Relaxed surfaces of TiSe5 (Fmm2)

Miller indices refer to the conventional cell with roughly a = 3.6 Å, b = 12.6 Å, c = 13.0 Å. A slab's termination, or an adsorbate's site, needn't be the most stable one. Unless it was free, the lattice is the bulk crystal's, which may come from another functional.

A (001) slab (10 Se and 2 Ti atoms), relaxed in r2SCAN+D4 with the first 5 atoms held:
12
Lattice="3.6171 0 0 1.8086 6.1807 0 0 0 24.9141" pbc="T T F"
Se 3.617 1.168 10.748
Se 1.809 5.013 10.748
Se 1.809 0 14.166
Se 3.617 2.208 14.545
Se 1.809 3.973 14.545
Se 0 0 7.349
Se 1.81 2.201 7.715
Se 3.616 3.979 7.715
Ti 1.809 0 9.261
Ti 0 0 16.077
Se 1.808 1.169 17.569
Se 3.618 5.012 17.569

A (010) slab (15 Se and 3 Ti atoms), relaxed in r2SCAN+D4 with the first 6 atoms held:
18
Lattice="3.6171 0 0 1.8086 6.8158 0 0 0 31.4764" pbc="T T F"
Se 1.809 1.494 13.531
Se 1.809 5.291 14.571
Se 3.617 1.873 15.738
Ti 3.617 6.777 15.738
Se 1.809 5.291 16.906
Se 1.809 1.494 17.946
Se 1.809 6.772 7.71
Se 3.617 3.98 9.195
Se 1.809 0.774 9.438
Ti 1.809 5.644 9.995
Se 3.617 0.917 11.434
Se 3.617 4.509 11.48
Se 3.617 0.917 20.042
Se 3.617 4.509 19.996
Ti 1.809 5.644 21.482
Se 1.809 0.774 22.038
Se 3.617 3.98 22.281
Se 1.809 6.772 23.767

A (011) slab (40 Se and 8 Ti atoms), relaxed in r2SCAN+D4 with the first 26 atoms held:
48
Lattice="7.2342 0 0 0 9.2008 0 0 0 33.014" pbc="T T F"
Se 1.809 3.776 11.929
Se 5.426 3.776 11.929
Se 0 5.54 13.309
Se 3.617 5.54 13.309
Ti 1.809 4.123 14.593
Ti 5.426 4.123 14.593
Se 0 2.238 14.727
Se 3.617 2.238 14.727
Se 1.809 6.741 15.199
Se 5.426 6.741 15.199
Se 0 3.807 16.456
Se 3.617 3.807 16.456
Se 0 7.927 16.507
Se 3.617 7.927 16.507
Se 1.809 0.491 17.887
Se 5.426 0.491 17.887
Ti 0 8.275 19.172
Ti 3.617 8.275 19.172
Se 1.809 6.39 19.305
Se 5.426 6.39 19.305
Se 0 1.692 19.778
Se 3.617 1.692 19.778
Se 1.809 7.958 21.035
Se 5.426 7.958 21.035
Se 1.809 2.878 21.086
Se 5.426 2.878 21.086
Se 0 8.454 7.976
Se 1.809 0.946 8.632
Se 5.426 0.946 8.632
Se 3.617 2.471 10.015
Ti 3.617 0.026 10.302
Ti 0 0.071 10.38
Se 0 2.751 10.682
Se 1.802 7.438 10.87
Se 5.433 7.438 10.87
Se 1.843 0.151 12.216
Se 5.391 0.151 12.216
Se 0 4.307 22.739
Se 3.617 4.335 22.77
Se 0 0.73 23.395
Se 3.617 0.745 23.456
Ti 1.813 2.619 23.707
Ti 5.421 2.619 23.707
Se 1.796 4.921 24.987
Se 5.438 4.921 24.987
Se 0 1.864 25.43
Se 3.617 2.048 25.473
Se 3.617 4.787 26.545

A (013) slab (25 Se and 5 Ti atoms), relaxed in r2SCAN+D4 with the first 12 atoms held:
30
Lattice="3.6171 0 0 0 19.7551 0 0 0 27.2275" pbc="T T F"
Se 0 10.046 11.615
Ti 1.809 5.788 11.683
Se 1.809 12.249 12.02
Se 0 4.179 12.675
Se 0 14.19 13.138
Se 0 6.371 13.48
Se 1.809 15.847 13.747
Ti 0 11.589 13.815
Se 0 18.05 14.153
Se 1.809 9.98 14.807
Se 1.809 0.236 15.271
Se 1.809 12.172 15.613
Se 1.809 0.037 7.469
Se 0 1.929 7.684
Se 0 17.957 7.973
Ti 0 0.195 9.522
Se 1.809 4.387 9.533
Se 0 6.395 9.799
Se 1.809 1.525 10.844
Se 1.809 8.23 10.834
Se 1.809 18.906 11.045
Se 0 2.044 16.013
Ti 1.809 17.391 15.954
Se 1.809 4.01 16.863
Se 0 15.745 16.898
Se 0 17.906 17.785
Se 0 5.375 18.343
Ti 0 2.826 18.459
Se 1.809 1.013 18.982
Se 1.809 2.924 20.334
